Relaxed surfaces of ThSnPd6 (Fm-3m)

Miller indices refer to the conventional cell with roughly a = 8.2 Å. A slab's termination, or an adsorbate's site, needn't be the most stable one. Unless it was free, the lattice is the bulk crystal's, which may come from another functional.

A (111) slab (12 Pd, 2 Sn and 2 Th atoms), relaxed in RPBE with the first 8 atoms held:
16
Lattice="5.885 0 0 -2.9425 5.0966 0 0 0 22.8276" pbc="T T F"
Pd 0 1.699 10.213
Sn 2.942 1.699 10.213
Pd -1.471 4.247 10.213
Pd 1.471 4.247 10.213
Pd 1.471 0.849 12.615
Pd 4.414 0.849 12.615
Th 0 3.398 12.615
Pd 2.942 3.398 12.615
Th 0 0 7.74
Pd 2.942 0.02 7.901
Pd 1.489 2.538 7.901
Pd 4.396 2.538 7.901
Sn 0 0 14.946
Pd 2.942 0.006 14.946
Pd 1.477 2.545 14.946
Pd 4.408 2.545 14.946

A (111) slab (12 Pd, 2 Sn and 2 Th atoms), relaxed in RPBE with the first 8 atoms held:
16
Lattice="5.885 0 0 -2.9425 5.0966 0 0 0 22.8276" pbc="T T F"
Th 0 0 6.49
Pd 2.942 0.02 6.651
Pd 1.489 2.538 6.651
Pd 4.396 2.538 6.651
Pd 0 1.699 8.963
Sn 2.942 1.699 8.963
Pd -1.471 4.247 8.963
Pd 1.471 4.247 8.963
Pd 1.482 0.856 11.327
Pd 4.403 0.856 11.327
Pd 2.942 3.385 11.327
Th 0 3.398 11.487
Sn 0 0 13.668
Pd 2.942 0.022 13.728
Pd 1.49 2.537 13.728
Pd 4.395 2.537 13.728

A (111) slab (12 Pd, 2 Sn and 2 Th atoms), relaxed in RPBE with the first 8 atoms held:
16
Lattice="5.885 0 0 -2.9425 5.0966 0 0 0 22.8276" pbc="T T F"
Sn 0 0 6.632
Pd 2.942 0.006 6.631
Pd 1.477 2.545 6.631
Pd 4.408 2.545 6.631
Pd 1.471 0.849 8.963
Pd 4.414 0.849 8.963
Th 0 3.398 8.963
Pd 2.942 3.398 8.963
Pd 0 1.67 11.373
Sn 2.942 1.699 11.385
Pd -1.496 4.262 11.373
Pd 1.496 4.262 11.373
Pd 2.942 0.016 13.684
Pd 1.485 2.54 13.684
Pd 4.4 2.54 13.684
Th 0 0 13.854

A (111) slab with H added as an adsorbate (1 H, 12 Pd, 2 Sn and 2 Th atoms), relaxed in RPBE with the first 8 atoms held:
17
Lattice="5.885 0 0 -2.9425 5.0966 0 0 0 22.8276" pbc="T T F"
Sn 0 0 6.632
Pd 2.942 0.006 6.631
Pd 1.477 2.545 6.631
Pd 4.408 2.545 6.631
Pd 1.471 0.849 8.963
Pd 4.414 0.849 8.963
Th 0 3.398 8.963
Pd 2.942 3.398 8.963
Sn 2.942 1.698 11.312
Pd -0.002 1.668 11.39
Pd -1.498 4.261 11.39
Pd 1.495 4.261 11.391
Pd 2.941 0.017 13.714
Pd 1.485 2.539 13.714
Pd 4.398 2.539 13.714
Th 0.002 0.001 13.841
H 2.943 1.699 14.568

A (111) slab with H added as an adsorbate (1 H, 12 Pd, 2 Sn and 2 Th atoms), relaxed in RPBE with the first 8 atoms held:
17
Lattice="5.885 0 0 -2.9425 5.0966 0 0 0 22.8276" pbc="T T F"
Th 0 0 6.49
Pd 2.942 0.02 6.651
Pd 1.489 2.538 6.651
Pd 4.396 2.538 6.651
Pd 0 1.699 8.963
Sn 2.942 1.699 8.963
Pd -1.471 4.247 8.963
Pd 1.471 4.247 8.963
Pd 1.485 0.859 11.334
Pd 4.4 0.859 11.334
Pd 2.942 3.383 11.334
Th 0 3.399 11.447
Sn 0 0.002 13.657
Pd 2.942 0.004 13.782
Pd -1.472 2.55 13.782
Pd 1.472 2.55 13.782
H 0 3.4 14.568

A (111) slab with H added as an adsorbate (1 H, 12 Pd, 2 Sn and 2 Th atoms), relaxed in RPBE with the first 8 atoms held:
17
Lattice="5.885 0 0 -2.9425 5.0966 0 0 0 22.8276" pbc="T T F"
Sn 0 0 6.632
Pd 2.942 0.006 6.631
Pd 1.477 2.545 6.631
Pd 4.408 2.545 6.631
Pd 1.471 0.849 8.963
Pd 4.414 0.849 8.963
Th 0 3.398 8.963
Pd 2.942 3.398 8.963
Pd 0 1.662 11.35
Pd -1.503 4.265 11.35
Pd 1.503 4.265 11.35
Sn 2.942 1.699 11.498
Th 0 0 13.826
Pd -1.455 2.557 13.782
Pd 1.455 2.557 13.782
Pd 0 5.078 13.782
H 0 3.398 14.645
